Relaxed point defects in Mn2FeC6N6 (P-31m)

Each is one defect in a periodic cell, named by the atoms that it adds and removes. Nearby atoms may have rearranged, and its site needn't be the most stable one. Unless it was free, the lattice is the bulk crystal's, which may come from another functional.

One interstitial S atom (C36Fe6Mn12N36S), relaxed in r2SCAN with the lattice free:
91
Lattice="0.0124 -10.3376 0.0852 -8.9339 -5.158 0 5.9005 0.0961 -13.0661" pbc="T T T"
Mn -3.006 -11.957 -12.965
Mn -2.997 -8.558 -12.999
Mn 2.926 -8.532 -12.965
Mn -0.022 -6.841 -12.999
Mn -0.01 -3.362 -13.01
Mn 2.919 -1.672 -13.01
N 4.757 -8.237 -11.764
N -0.755 -5.101 -11.775
N 1.822 -3.153 -11.812
N 4.797 -1.896 -11.775
N -1.156 -12.238 -11.698
N 2.245 -10.275 -11.698
N -1.162 -8.302 -11.717
N 1.772 -7.079 -11.733
N 5.247 -5.073 -11.733
C -3.773 -6.292 -10.958
C -1.596 -5.035 -10.958
C 2.226 -3.854 -10.958
C -3.781 -14.081 -10.897
C -0.749 -9.016 -10.881
C 2.205 -6.373 -10.9
C 4.419 -5.095 -10.9
C -0.741 -11.541 -10.849
C 1.434 -10.285 -10.849
Fe 2.939 -5.088 -9.768
Fe -3.073 -4.992 -9.816
Fe -0.026 -10.268 -9.707
C -2.353 -6.238 -8.676
C -1.552 -10.291 -8.644
C 0.756 -8.959 -8.644
C 3.66 -6.338 -8.561
C -4.517 -5.024 -8.628
C 1.474 -5.032 -8.638
C -2.323 -3.757 -8.628
C 3.623 -3.792 -8.638
C 0.677 -11.487 -8.475
N -2.465 -10.345 -7.908
N 1.26 -8.195 -7.908
N -4.952 -8.208 -7.801
N -1.951 -6.935 -7.824
N 0.652 -4.972 -7.801
N -4.877 -12.182 -7.695
N -5.288 -5.074 -7.742
N -1.894 -3.114 -7.742
N 1.051 -1.819 -7.674
Mn -3.092 -8.558 -6.744
Mn 0.025 -6.759 -6.744
Mn -3.011 -11.973 -6.457
Mn 2.943 -8.536 -6.457
Mn -0.056 -3.337 -6.46
Mn 2.92 -1.618 -6.46
N -0.955 -8.66 -6.162
N -3.716 -10.22 -5.304
N -4.082 -7.083 -5.3
N 1.777 -7.048 -5.304
N -0.757 -5.163 -5.3
N -4.114 -13.504 -5.199
N 1.832 -3.171 -5.216
N -1.162 -12.165 -5.145
N 2.184 -10.233 -5.145
C -0.974 -8.626 -4.981
C -6.712 -11.556 -4.431
C -4.502 -10.28 -4.431
C -6.69 -9.041 -4.375
C -3.702 -6.406 -4.416
C -1.533 -5.154 -4.416
C -3.723 -3.866 -4.429
C -0.729 -11.564 -4.231
C 1.447 -10.308 -4.231
S -1.043 -8.506 -3.404
Fe -5.944 -10.335 -3.238
Fe -2.995 -5.126 -3.235
Fe 0.103 -10.492 -2.921
C -5.204 -11.616 -2.062
C -7.388 -10.378 -2.052
C -5.184 -9.106 -2.052
C -4.454 -5.147 -2.074
C -2.247 -3.873 -2.074
C -2.309 -6.314 -1.959
C 0.848 -1.467 -2.036
C -8.064 -14.449 -1.757
C -1.321 -10.555 -1.757
N -4.815 -12.29 -1.181
N -8.182 -10.415 -1.186
N -4.755 -8.436 -1.186
N -7.677 -7.333 -1.187
N -5.233 -5.202 -1.195
N -1.811 -3.226 -1.195
N -7.744 -13.612 -0.995
N -2.205 -10.414 -0.995
N -1.938 -6.956 -1.045
